Relaxed structures: I222 Ag2BaSnSe4(001) on Fd-3m C(110)

1 cell of Ag2BaSnSe4(001) on 6 of C(110), with [100] along [001]; the film is strained by +0.9% and −0.3% in the plane and −0.2% along its normal. The learned potential PET-MAD placed the film on the substrate, for up to three pairs of terminations. DFT then relaxed up to 6 Å on each side of the interface, with the rest of the substrate held and the rest of the film rigid, and the same atoms of each slab alone.

The interface (12 Ag, 6 Ba, 132 C, 12 H, 24 Se and 6 Sn atoms), relaxed in r2SCAN+rVV10:
192
Lattice="0 7.1176 0 -7.5494 0 0 0 0 51.84" pbc="T T F"
H -5.034 1.197 6.78
H -2.518 1.197 6.78
H -0.001 1.197 6.78
H -6.292 3.25 6.78
H -3.775 3.25 6.78
H -1.259 3.25 6.78
H -5.034 4.755 6.78
H -2.518 4.755 6.78
H -0.001 4.755 6.78
H -6.292 6.809 6.78
H -3.775 6.809 6.78
H -1.259 6.809 6.78
C -5.033 1.797 7.691
C -2.517 1.797 7.691
C 0 1.797 7.691
C -6.291 2.65 7.691
C -3.775 2.65 7.691
C -1.258 2.65 7.691
C -5.033 5.356 7.691
C -2.517 5.356 7.691
C 0 5.356 7.691
C -6.291 6.209 7.691
C -3.775 6.209 7.691
C -1.258 6.209 7.691
C -6.292 0.003 8.92
C -3.775 0.003 8.92
C -1.259 0.003 8.92
C -5.033 0.886 8.92
C -2.517 0.886 8.92
C 0 0.886 8.92
C -6.292 3.561 8.92
C -3.775 3.561 8.92
C -1.259 3.561 8.92
C -5.033 4.444 8.92
C -2.517 4.444 8.92
C 0 4.444 8.92
C -5.033 1.778 10.176
C -2.516 1.778 10.176
C 0 1.778 10.176
C -6.292 2.669 10.175
C -3.775 2.669 10.175
C -1.259 2.669 10.175
C -5.033 5.337 10.176
C -2.516 5.337 10.176
C 0 5.337 10.176
C -6.292 6.228 10.175
C -3.775 6.228 10.175
C -1.259 6.228 10.175
C -6.291 0 11.43
C -3.775 0 11.43
C -1.258 0 11.43
C -5.033 0.89 11.43
C -2.517 0.89 11.43
C 0 0.89 11.43
C -6.291 3.559 11.43
C -3.775 3.559 11.43
C -1.258 3.559 11.43
C -5.033 4.449 11.43
C -2.517 4.449 11.43
C 0 4.449 11.43
C -5.033 1.779 12.688
C -2.517 1.779 12.688
C 0 1.779 12.688
C -6.291 2.669 12.688
C -3.775 2.669 12.688
C -1.258 2.669 12.688
C -5.033 5.338 12.688
C -2.517 5.338 12.688
C 0 5.338 12.688
C -6.291 6.228 12.688
C -3.775 6.228 12.688
C -1.258 6.228 12.688
C -6.291 0 13.947
C -3.775 0 13.947
C -1.258 0 13.947
C -5.033 0.89 13.947
C -2.517 0.89 13.947
C 0 0.89 13.947
C -6.291 3.559 13.947
C -3.775 3.559 13.947
C -1.258 3.559 13.947
C -5.033 4.449 13.947
C -2.517 4.449 13.947
C 0 4.449 13.947
C -5.033 1.779 15.205
C -2.517 1.779 15.205
C 0 1.779 15.205
C -6.291 2.669 15.205
C -3.775 2.669 15.205
C -1.258 2.669 15.205
C -5.033 5.338 15.205
C -2.517 5.338 15.205
C 0 5.338 15.205
C -6.291 6.228 15.205
C -3.775 6.228 15.205
C -1.258 6.228 15.205
C -6.291 0 16.463
C -3.775 0 16.463
C -1.258 0 16.463
C -5.033 0.89 16.463
C -2.517 0.89 16.463
C 0 0.89 16.463
C -6.291 3.559 16.463
C -3.775 3.559 16.463
C -1.258 3.559 16.463
C -5.033 4.449 16.463
C -2.517 4.449 16.463
C 0 4.449 16.463
C -5.027 1.789 17.717
C -2.514 1.776 17.728
C -0.01 1.784 17.716
C -6.289 2.669 17.717
C -3.773 2.676 17.723
C -1.265 2.667 17.733
C -5.032 5.344 17.718
C -2.51 5.34 17.73
C -0.002 5.332 17.719
C -6.288 6.229 17.706
C -3.773 6.226 17.722
C -1.255 6.22 17.727
C -6.296 0.036 18.935
C -3.781 0 18.989
C -2.512 0.847 19.004
C -7.544 0.873 18.956
C -5.007 0.908 18.979
C -6.281 3.554 18.972
C -3.771 3.595 18.983
C -1.245 3.563 19.035
C -0.001 4.427 18.986
C -5.052 4.466 18.991
C -2.518 4.45 19.001
C -1.266 7.088 19.018
C -6.379 6.26 20.115
C -7.489 1.78 20.173
C -4.966 1.844 20.214
C -2.45 1.799 20.156
C -1.224 2.529 20.214
C -6.243 2.631 20.223
C -3.68 2.667 20.211
C -0.021 5.334 20.2
C -5.119 5.452 20.237
C -1.275 6.126 20.245
C -3.846 6.231 20.222
C -2.599 5.385 20.287
Se -6.968 0.312 21.658
Se -3.15 4.012 21.747
Sn -6.289 4.218 21.73
Ag -4.349 0.558 21.917
Ba -1.553 1.772 23.243
Se -6.672 3.924 24.175
Se -3.767 6.798 24.233
Ag -5.083 1.877 24.434
Ag -1.47 5.615 25.462
Se -7.358 0.449 25.681
Se -2.873 3.469 25.677
Sn -1.336 1.968 27.038
Ba -5.113 5.527 27.044
Se -2.826 0.511 28.493
Se -7.398 3.428 28.492
Ag -1.339 5.528 28.53
Ag -5.114 1.968 29.717
Se -3.623 4.059 29.759
Se -6.603 6.994 29.76
Ba -1.338 1.968 31.211
Sn -5.111 5.527 31.205
Ag -5.113 1.969 32.697
Se -6.601 4.069 32.66
Se -3.624 6.987 32.659
Se -7.397 0.501 33.926
Se -2.829 3.435 33.927
Ag -1.339 5.527 33.884
Sn -1.336 1.968 35.372
Ba -5.113 5.527 35.378
Se -2.826 0.511 36.827
Se -7.398 3.428 36.826
Ag -1.339 5.528 36.864
Ag -5.114 1.968 38.05
Se -3.623 4.059 38.093
Se -6.603 6.994 38.094
Ba -1.338 1.968 39.545
Sn -5.111 5.527 39.539
Se -6.615 4.07 40.973
Se -3.61 6.987 40.974
Ag -5.109 1.972 41.061
Ag -1.336 5.53 42.102
Se -7.398 0.549 42.303
Se -2.83 3.398 42.301
Ba -5.117 5.528 43.561
Sn -1.34 1.974 43.847
Ag -1.345 5.539 45.024
Se -2.847 0.409 45.17
Se -7.39 3.555 45.161

The strained slab of I222 Ag2BaSnSe4(001) alone (12 Ag, 6 Ba, 24 Se and 6 Sn atoms), relaxed in r2SCAN+rVV10:
48
Lattice="0 7.1176 0 -7.5494 0 0 0 0 38.4" pbc="T T F"
Se -3.249 3.737 7.318
Se -6.246 6.882 7.318
Ag -4.748 1.75 7.496
Sn -4.743 5.314 8.633
Ba -0.96 1.765 8.904
Se -6.223 3.885 10.173
Se -3.253 6.751 10.156
Ag -4.732 1.763 10.415
Ag -0.98 5.329 11.403
Se -7.015 0.3 11.518
Se -2.461 3.218 11.519
Sn -0.958 1.763 12.944
Ba -4.735 5.321 12.95
Se -2.448 0.305 14.399
Se -7.02 3.223 14.398
Ag -0.961 5.322 14.435
Ag -4.736 1.762 15.622
Se -3.245 3.854 15.665
Se -6.225 6.788 15.666
Ba -0.96 1.762 17.117
Sn -4.733 5.321 17.111
Ag -4.735 1.764 18.602
Se -6.223 3.864 18.566
Se -3.245 6.781 18.564
Se -7.019 0.295 19.832
Se -2.45 3.229 19.833
Ag -0.961 5.321 19.789
Sn -0.958 1.763 21.278
Ba -4.735 5.321 21.284
Se -2.448 0.305 22.733
Se -7.02 3.223 22.732
Ag -0.961 5.322 22.77
Ag -4.736 1.762 23.956
Se -3.245 3.854 23.998
Se -6.225 6.788 24
Sn -4.733 5.321 25.445
Ba -0.96 1.762 25.451
Se -6.237 3.864 26.879
Se -3.232 6.782 26.88
Ag -4.731 1.766 26.967
Ag -0.958 5.324 28.007
Se -7.02 0.343 28.209
Se -2.452 3.192 28.206
Ba -4.739 5.322 29.467
Sn -0.962 1.768 29.753
Ag -0.967 5.333 30.93
Se -2.469 0.203 31.076
Se -7.012 3.349 31.066
